Relaxed structures: amorphous Ge43In12Se23Te22

A learned potential made each cell by melting and quenching, and DFT then relaxed it at 0 K.

A cell of the glass, with its volume free (Ge43In12Se23Te22), relaxed in r2SCAN+rVV10:
100
Lattice="14.1016 0 0 0 14.1016 0 0 0 14.1016" pbc="T T T"
Ge 5.001 6.679 0.014
In 5.446 4.084 0.519
Ge 8.502 11.603 0.483
In 11.695 0.066 0.686
Te 2.433 3.582 0.844
Ge 2.775 7.557 0.834
Se 10.986 11.59 0.944
Ge 3.425 0.315 1.009
Ge 3.652 10.011 1.011
Ge 11.997 7.609 1.057
Se 12.389 3.586 1.245
Ge 13.516 5.758 1.44
Te 13.886 9.398 1.458
In 9.686 3.659 1.679
Ge 8.092 9.287 1.677
Ge 7.479 13.542 2.06
Ge 9.994 7.926 2.518
Se 1.36 0.352 2.712
Ge 5.057 13.367 2.709
Ge 8.979 1.347 2.905
Ge 0.97 11.98 2.89
Ge 4.755 10.942 3.034
Se 11.295 0.62 3.23
Ge 2.541 6.645 3.244
Se 5.442 7.127 3.154
Te 5.559 3.412 3.355
Ge 2.948 4.097 3.467
Ge 6.491 9.292 3.62
In 10.911 11.93 3.586
Te 9.706 5.585 3.815
Se 0.037 6.091 3.754
In 13.323 8.868 4.17
Te 8.158 12.102 4.302
Ge 2.747 10.934 4.42
Ge 2.502 1.685 4.457
Se 10.728 9.121 4.467
In 6.947 5.708 4.785
Ge 4.782 0.37 4.963
Ge 2.609 8.451 4.999
Te 13.341 11.8 4.955
Te 8.403 2.106 5.478
Se 0.463 1.306 5.816
Ge 7.168 13.89 6.107
Ge 6.455 9.614 6.181
Se 0.616 8.544 6.459
Te 3.712 12.33 6.535
Te 12.163 4.313 6.592
Se 8.117 7.769 6.558
Se 4.38 7.959 6.59
Ge 10.717 12.335 6.763
Se 6.292 4.602 7.094
Se 1.797 4.676 7.218
Se 12.012 0.175 7.599
Se 3.854 1.867 7.618
Ge 0.154 2.974 7.59
In 13.641 6.494 7.83
In 1.718 14.001 7.839
In 9.699 3.344 7.895
Ge 7.195 6.412 8.344
Ge 3.233 9.357 8.339
Te 8.485 13.01 8.342
Ge 11.775 10.849 8.554
Te 0.277 11.336 8.615
Ge 5.48 0.333 8.706
Se 11.55 8.418 8.771
Ge 10.163 0.898 8.938
Ge 3.651 3.992 8.914
Se 9.144 5.439 9.431
Se 5.412 9.853 9.482
Ge 0.658 1.563 9.684
Ge 2.667 7.653 10.226
Te 6.652 2.395 10.29
Ge 6.444 7.779 10.336
Te 0.424 6.166 10.524
Ge 10.996 11.564 10.808
Se 4.145 13.634 10.816
Te 11.835 3.646 10.935
Ge 11.047 14.043 11.019
Te 2.315 2.914 11.08
Ge 0.854 12.128 11.086
Ge 13.499 0.099 11.196
In 12.704 8.242 11.168
Te 4.614 6.122 11.415
In 9.121 3.37 11.603
In 4.063 11.061 11.585
Te 8.675 10.743 11.713
Ge 6.538 0.092 11.764
Ge 8.55 8.011 11.82
Se 2.211 9.202 11.955
Te 13.018 10.781 12.356
Te 9.553 0.705 13.046
Se 11.077 7.283 13.006
Ge 13.545 3.417 13.053
Se 13.896 0.86 13.482
Te 8.279 4.965 13.748
Se 5.664 10.373 13.658
Ge 1.268 5.779 13.801
Ge 6.965 8.228 13.824
Te 2.439 12.109 14.041
Te 6.069 1.336 14.055

A cell of the glass, with its volume free (Ge43In12Se23Te22), relaxed in r2SCAN+rVV10:
100
Lattice="14.2144 0 0 0 14.2144 0 0 0 14.2144" pbc="T T T"
Ge 12.115 13.374 0.016
Ge 6.843 4.211 0.404
Te 5.267 11.856 0.352
Te 2.109 9.532 0.498
Ge 13.797 6.12 0.595
Se 13.079 11.257 0.678
Ge 10.276 2.565 1.021
In 1.347 0.783 1.055
Se 9.886 6.381 1.282
Ge 1.82 7.046 1.251
In 7.057 8.931 1.252
Ge 10.919 10.562 1.78
Ge 11.028 0.35 1.93
Se 14.089 2.696 1.936
Ge 4.576 3.432 1.951
Ge 8.806 4.323 2.016
Se 2.099 12.807 2.227
Ge 12.056 6.266 2.352
Se 8.943 13.454 2.374
Se 6.42 1.965 2.753
Te 5.651 6.481 2.955
Ge 11.764 8.579 3.031
In 13.94 12.035 3.102
In 3.012 7.349 3.654
Se 8.221 9.981 3.763
Ge 10.093 11.889 3.917
Te 12.516 0.044 4.065
Te 3.052 2.638 4.147
Se 5.723 12.862 4.105
In 3.402 14.036 4.222
Te 11.94 4.607 4.35
Te 13.904 9.456 4.274
Ge 9.333 4.406 4.429
Ge 9.816 8.317 4.573
Se 3.182 10.011 4.772
In 5.857 2.155 5.297
Se 8.856 2.182 5.312
Ge 8.419 6.423 5.506
Ge 5.955 6.786 5.596
Ge 5.16 11.161 5.646
Se 2.208 6.368 5.946
Ge 6.69 9.294 6.143
Te 1.376 13.7 6.251
Se 0.163 3.264 6.514
Te 8.572 12.932 6.502
Se 10.563 9.239 6.671
In 12.741 11.146 6.704
In 2.801 8.633 7.022
Ge 2.347 1.97 7.074
Te 5.444 4.269 7.191
Ge 8.573 10.45 7.378
Ge 12.653 13.966 7.643
Ge 9.221 2.384 7.731
Te 5.18 0.646 7.764
Ge 4.604 12.309 7.788
Se 11.08 3.841 7.955
Ge 10.184 0.008 8.127
Ge 12.868 2.24 8.145
Te 8.718 6.602 8.187
Se 12.961 7.009 8.245
Se 5.181 8.617 8.277
In 0.46 5.091 8.445
Ge 2.219 12.359 8.376
Te 0.917 10.056 8.544
Ge 7.631 4.146 8.629
Ge 1.915 1.954 9.576
Se 2.711 5.666 9.592
Ge 5.244 10.652 9.624
Ge 11.088 6.771 9.742
Ge 9.298 10.533 9.735
Se 12.786 12.718 9.788
Se 11.235 9.236 10.128
Se 13.995 3.052 10.168
Ge 10.015 12.848 10.241
Ge 1.863 13.836 10.354
Te 7.45 13.869 10.646
Ge 3.498 3.579 10.689
Ge 6.724 3.797 10.935
Se 4.13 13.725 11.134
Te 7.225 9.876 11.219
Se 3.505 10.133 11.281
In 1.402 7.776 11.411
Te 11.092 1.562 11.467
Ge 8.421 1.996 11.451
Ge 0.3 12.381 11.739
Te 7.795 5.822 12.409
In 10.674 5.78 12.461
Ge 10.206 13.401 12.659
Ge 3.145 12.243 12.753
Ge 2.167 3.682 12.853
Te 12.712 7.7 13.039
Se 13.977 0.241 13.125
In 7.737 12.257 13.19
Ge 11.626 3.437 13.303
Te 3.343 5.945 13.631
Ge 4.599 9.31 13.603
Te 9.588 9.984 13.805
Ge 14.036 3.789 14.024
Te 7.98 1.71 14.053
Te 3.649 1.775 14.051

A cell of the glass, with its volume free (Ge43In12Se23Te22), relaxed in r2SCAN+rVV10:
100
Lattice="14.2223 0 0 0 14.2223 0 0 0 14.2223" pbc="T T T"
Se 13.459 7.965 0.049
Ge 12.592 0.719 0.066
Ge 12.588 4.496 0.174
Ge 4.178 11.361 0.24
Ge 13.745 11.722 0.211
Ge 6.997 4.717 0.501
Se 13.916 2.58 0.827
In 1.832 8.147 0.825
Se 9.49 7.467 0.976
Ge 1.912 12.15 1.023
Ge 10.818 9.639 1.083
Ge 4.771 5.561 1.534
Ge 9.831 1.777 1.586
Se 8.58 10.979 1.562
Se 5.171 8.126 1.702
Se 12.338 13.33 1.867
Se 6.15 0.885 1.975
Ge 7.605 2.855 2.065
Te 2.302 0.292 2.264
In 7.679 8.605 2.513
Te 12.035 5.448 2.647
Te 1.462 10.27 2.871
Ge 10.916 3.119 3.446
Se 1.666 6.823 3.537
Se 5.531 11.814 3.466
In 14.034 0.089 3.654
In 4.052 9.589 3.726
Ge 3.665 5.509 3.826
Ge 9.141 11.847 3.763
Se 9.258 0.018 3.974
Se 2.511 3.291 4.015
In 0.177 4.647 4.168
Te 7.235 3.887 4.432
Se 11.262 10.954 4.351
In 3.896 13.659 4.546
Se 12.865 2.244 4.707
Se 7.674 7.582 4.887
Ge 7.22 11.209 5.242
Ge 9.661 3.949 5.398
In 10.319 6.658 5.724
Ge 5.112 6.046 5.906
Se 4.912 1.339 6.02
Ge 0.644 13.356 6.017
Se 4.198 8.475 6.104
Te 13.95 9.322 6.212
Se 2.645 12.09 6.236
Ge 2.919 2.651 6.396
Ge 9.469 14.031 6.375
Ge 6.626 9.12 6.621
Ge 10.966 11.994 6.584
Se 13.634 5.311 6.651
Se 7.403 12.858 6.993
Ge 9.035 2.211 7.107
Ge 13.343 11.751 7.077
Ge 1.089 1.206 7.352
Ge 3.501 4.856 7.539
Te 9.884 9.722 7.499
Ge 12.025 7.987 7.68
In 13.314 2.872 7.802
Ge 1.811 9.833 8.095
Ge 1.233 5.557 8.352
Se 9.168 6.004 8.36
Te 6.633 2.931 8.463
Ge 7.159 7.403 8.617
In 5.437 0.063 8.84
Te 10.777 2.759 9.038
Te 2.48 0.941 9.53
Te 5.014 10.551 9.456
Te 14.198 11.482 9.511
Ge 4.481 4.136 9.706
Ge 8.617 9.142 9.795
Te 1.327 7.753 9.927
Te 10.606 12.802 9.869
Se 0.192 4.138 10.005
Ge 8.284 4.389 10.13
Ge 12.982 8.651 10.117
Ge 12.11 0.693 10.379
Ge 7.381 11.1 10.635
Ge 8.106 13.593 10.569
In 2.654 12.234 10.696
Te 6.043 6.087 10.783
Te 11.716 6.329 11.077
In 2.521 3.545 11.562
Ge 4.546 8.748 11.592
Ge 9.817 8.102 11.721
Ge 13.37 9.818 12.503
Te 14.071 13.586 12.519
Ge 10.837 1.254 12.57
Te 6.294 3.098 12.732
Te 4.576 13.467 12.697
Ge 13.871 6.012 12.763
Se 10.844 10.1 12.791
Te 6.735 9.85 12.922
Se 2.683 9.958 13
Ge 7.895 7.249 13.183
Te 8.895 13.733 13.255
In 2.173 1.229 13.417
Te 10.144 3.634 13.67
Ge 6.487 0.721 13.866
Te 2.87 5.724 13.914

A cell of the glass, with its volume free (Ge43In12Se23Te22), relaxed in r2SCAN+rVV10:
100
Lattice="14.182 0 0 0 14.182 0 0 0 14.182" pbc="T T T"
Ge 13.947 12.013 0.029
In 8.707 6.266 0.206
Ge 4.761 11.299 0.18
Se 5.73 13.666 0.333
Te 1.878 8.663 0.368
Te 5.676 7.559 0.582
In 3.64 1.075 1.012
Se 9.482 12.29 0.981
Ge 3.398 6.19 1.378
Ge 12.354 1.775 1.583
Se 12.13 6.866 1.664
Se 8.275 1.967 1.917
In 11.171 9.324 2.03
Ge 14.021 3.555 2.116
In 7.548 13.57 2.267
Te 4.394 3.515 2.494
Te 13.233 11.18 2.523
Ge 4.829 10.918 2.752
Ge 5.774 8.632 2.942
Ge 0.784 8.941 2.864
Te 1.961 0.343 3.143
Ge 10.446 2.162 3.137
Ge 12.96 5.409 3.406
Ge 1.97 3.064 3.525
Te 8.34 5.809 3.572
Ge 13.267 0.206 3.85
Se 9.71 9.869 4.048
Te 2.496 10.811 4.037
Se 4.495 7.025 4.22
Ge 7.884 8.324 4.196
Te 1.13 6.021 4.258
Te 6.432 12.229 4.383
Te 10.34 0.024 4.633
In 10.69 4.518 4.554
Se 13.349 2.393 5.173
In 5.914 4.703 5.619
Se 4.725 1.352 5.699
In 3.389 8.807 5.811
In 12.563 10.157 5.808
Ge 2.548 2.381 5.897
Se 14.003 13.09 5.856
Ge 11.531 1.531 6.502
Ge 7.345 8.709 6.593
Se 10.286 3.524 6.944
Se 5.403 10.111 6.865
Ge 1.193 0.511 6.991
In 14.085 5.218 7.044
Te 11.127 7.537 7.109
Se 2.731 4.38 7.28
Te 10.341 11.718 7.295
Ge 8.407 0.846 7.455
Se 6.725 6.69 7.735
Te 1.665 7.956 7.8
Se 2.736 13.032 7.84
Ge 4.583 0.377 7.877
Ge 9.282 9.373 8.081
Te 6.71 13.029 8.106
Te 6.94 3.063 8.36
Ge 0.056 10.114 8.429
Ge 12.1 0.43 8.684
Se 0.069 1.569 8.855
Ge 12.664 8.241 9.164
Ge 12.022 12.157 9.441
Ge 8.616 7.227 9.532
In 4.716 8.638 9.5
Ge 9.802 0.904 9.632
Ge 4.745 2.151 9.586
Ge 2.61 3.503 9.648
Ge 12.296 4.176 9.792
Ge 8.586 2.889 10.456
Te 13.883 6.261 10.498
Se 10.866 8.857 10.626
Ge 6.456 13.032 10.81
Te 9.955 5.068 11
Ge 6.381 5.419 11.011
Te 3.613 5.747 10.96
Te 1.182 10.234 10.964
Se 4.712 11.336 11.005
Ge 2.638 12.725 11.04
Ge 10.141 13.031 11.005
Se 8.311 11.405 11.102
Se 7.143 7.724 11.505
Ge 5.044 0.905 11.749
Ge 13.175 11.427 11.907
Se 13.615 0.888 12.148
Ge 12.892 3.175 12.15
Ge 7.088 2.262 12.338
Ge 12.148 9.238 12.611
Se 3.111 2.36 12.928
Se 6.389 4.342 13.434
Ge 3.838 4.628 13.441
Ge 10.346 13.709 13.424
In 13.734 7.28 13.608
In 7.597 10.542 13.741
Ge 9.026 1.614 13.779
Te 0.449 4.504 13.838
Se 10.038 9.017 13.885
Te 2.311 12.76 13.893
Te 10.96 3.482 14.02
Ge 12.659 14.15 14.143

A cell of the glass, with its volume free (Ge43In12Se23Te22), relaxed in r2SCAN+rVV10:
100
Lattice="14.2027 0 0 0 14.2027 0 0 0 14.2027" pbc="T T T"
In 1.67 7.317 0.088
In 11.292 1.926 0.446
Se 11.339 11.794 0.406
In 1.214 11.994 0.372
Te 1.635 4.5 0.575
Se 7.638 14.086 0.783
Se 3.788 1.177 0.855
Te 6.809 10.591 1.227
Te 10.914 4.619 1.342
Te 13.763 0.805 1.473
Se 0.715 9.387 1.456
In 9.539 10.146 1.533
Te 6.606 6.123 2.314
Ge 6.802 3.562 2.361
Te 11.489 8.306 2.553
Te 3.716 11.255 2.715
Ge 9.805 14.056 2.669
Ge 4.812 2.099 2.823
In 0.484 3.181 2.948
Ge 1.657 13.216 3.008
Ge 6.192 12.095 3.347
Se 3.054 7.168 3.45
Ge 12.307 14.038 3.538
Se 13.814 5.706 3.554
Se 9.736 11.743 3.727
Ge 13.78 9.139 3.766
Ge 6.061 0.293 3.959
Ge 9.73 5.511 4.031
Ge 2.761 2.545 4.21
Ge 8.438 3.291 4.263
Ge 3.79 9.214 4.437
Te 13.903 11.946 4.378
Se 6.183 8.803 4.467
Ge 8.444 0.84 4.603
Se 12.802 1.954 4.733
In 5.216 5.922 4.752
Ge 11.981 5.612 5.237
Ge 7.864 11.939 5.273
In 1.451 6.123 5.413
Te 2.279 0.359 5.632
Se 3.266 4.208 5.882
Se 6.958 4.213 6.044
Se 11.789 7.907 6.042
Ge 2.258 10.403 5.964
Ge 4.788 13.772 6.047
Ge 8.747 5.933 6.49
Ge 6.753 10.112 6.483
Te 11.019 13.109 6.725
Se 13.43 4.592 6.933
Ge 4.493 11.349 6.855
Ge 8.362 13.902 6.869
In 11.947 1.594 7.16
Te 4.817 7.255 7.354
Te 1.617 8.142 7.42
Ge 7.384 7.881 7.456
Se 5.419 1.127 7.799
Se 9.612 2.47 7.851
Ge 13.162 8.504 7.968
Ge 1.385 2.83 8.62
Ge 9.303 4.688 8.642
Ge 13.381 6.102 8.826
Te 0.444 12.255 8.954
In 11.81 11.861 9.102
Se 13.392 1.651 9.308
Ge 4.53 11.852 9.26
Te 7.16 11.499 9.506
Ge 4.59 0.083 9.795
Se 7.758 7.479 9.839
Se 5.347 3.9 9.903
Te 10.97 9.335 9.865
In 5.14 6.536 10.082
Te 1.218 5.082 10.175
Te 11.248 5.386 10.33
Ge 0.844 9.92 10.371
Ge 7.714 3.915 10.574
Te 2.463 1.408 10.748
Ge 11.465 2.586 10.709
Te 8.234 1.284 11.019
Ge 3.257 10.61 10.97
Se 11.391 13.511 11.147
Ge 7.109 9.493 11.189
Ge 13.985 13.331 11.472
Ge 4.694 8.69 11.588
Ge 5.906 0.186 11.9
Ge 3.601 3.644 11.894
Ge 9.464 9.978 11.898
Se 13.976 10.928 12.401
Se 13.039 2.647 12.641
Se 13.697 7.269 12.656
Ge 9.861 12.324 12.724
Te 7.757 5.307 12.794
Te 3.713 12.17 12.999
Ge 7.175 12.441 13.103
Ge 5.086 2.122 13.237
Se 9.937 8.353 13.55
Ge 8.823 1.515 13.655
In 13.169 4.981 13.891
Te 4.387 7.815 13.994
Ge 7.117 3.168 14.162
In 12.49 9.176 14.171

A cell of the glass, with its volume free (Ge43In12Se23Te22), relaxed in r2SCAN+rVV10:
100
Lattice="14.1484 0 0 0 14.1484 0 0 0 14.1484" pbc="T T T"
Se 1.607 5.365 0.345
Te 13.761 1.214 0.378
Se 9.643 1.394 0.478
Ge 8.06 3.34 0.706
Te 5.499 6.057 0.698
Se 9.401 7.416 0.743
Se 9.301 11.743 0.676
In 13.507 11.808 0.861
Se 11.995 4.721 1.069
Se 12.754 9.257 1.144
Te 2.18 12.024 1.126
Se 5.725 10.044 1.251
Ge 9.726 5.112 1.62
In 1.8 8.366 1.628
Se 3.72 2.33 1.914
Se 6.127 13.653 2.19
Ge 7.221 8.219 2.286
Ge 1.84 0.725 2.387
Ge 9.055 10.029 2.437
Ge 8.742 13.47 2.594
Se 12.204 13.109 2.745
Ge 11.414 9.622 3.102
Ge 5.941 11.5 3.237
Te 7.58 2.725 3.324
In 6.104 5.188 3.33
Te 13.952 6.487 3.767
Se 4.218 8.243 3.798
Ge 9.854 5.745 4.026
Te 0.929 10.485 4.19
Se 8.212 11.431 4.266
Ge 12.626 11.363 4.31
Se 3.036 13.685 4.294
In 5.227 1.069 4.41
Te 14.013 1.495 4.429
Ge 11.531 7.527 4.354
Te 3.54 4.541 4.461
Se 7.761 6.583 4.881
In 4.34 10.568 5.242
In 13.374 4.012 5.317
Ge 3.468 6.912 5.6
Ge 8.877 2.785 5.743
Ge 10.759 4.31 5.763
Te 9.697 0.328 5.96
Ge 1.961 0.943 6.044
Ge 0.987 7.301 6.064
Ge 4.299 2.745 6.381
Se 5.774 13.442 6.454
Ge 13.159 11.57 6.762
Te 11.454 8.029 6.919
Ge 0.632 9.633 6.882
Ge 6.756 3.385 6.976
Ge 1.21 12.842 7.019
Te 6.359 9.242 7.051
Ge 2.734 10.883 7.341
Te 0.692 5.101 7.527
Ge 5.044 7.031 7.547
Ge 7.733 14.015 7.631
Ge 10.697 5.673 7.85
Ge 8.853 10.396 7.937
Se 12.767 2.172 8.056
Ge 6.757 5.429 8.414
Te 11.295 12.113 8.581
Se 7.618 1.979 8.816
Ge 12.615 4.412 8.944
Se 3.306 7.212 9.189
Ge 4.146 10.111 9.34
Ge 7.671 12.208 9.323
Ge 8.862 6.394 9.415
Te 2.51 3.043 9.535
Te 1.355 13.682 9.531
Te 0.073 8.644 9.777
Te 5.044 12.767 9.841
Ge 8.763 8.853 9.938
Ge 12.754 0.711 10.073
Ge 5.163 1.932 10.076
In 12.256 10.425 10.629
Te 10.484 2.347 10.847
Te 5.801 4.651 10.795
Ge 3.201 5.32 10.819
Ge 2.14 9.936 10.908
Ge 0.529 2.152 11.073
Te 13.555 4.607 11.417
Se 8.838 12.546 11.424
Te 6.543 8.94 11.489
Se 9.258 5.403 11.574
Ge 1.194 12.088 11.593
Se 10.302 9.167 11.743
In 8.563 0.885 12.237
Ge 1.518 6.696 12.425
Se 13.024 12.287 12.387
Ge 5.039 12.953 12.518
Te 5.806 1.381 12.755
Se 2.871 8.786 12.888
In 7.576 6.777 13.054
In 11.983 7.046 13.146
Ge 2.605 13.415 13.091
Ge 1.798 1.712 13.151
In 11.785 2.816 13.34
In 7.067 11.277 13.332
Ge 3.366 3.637 13.924
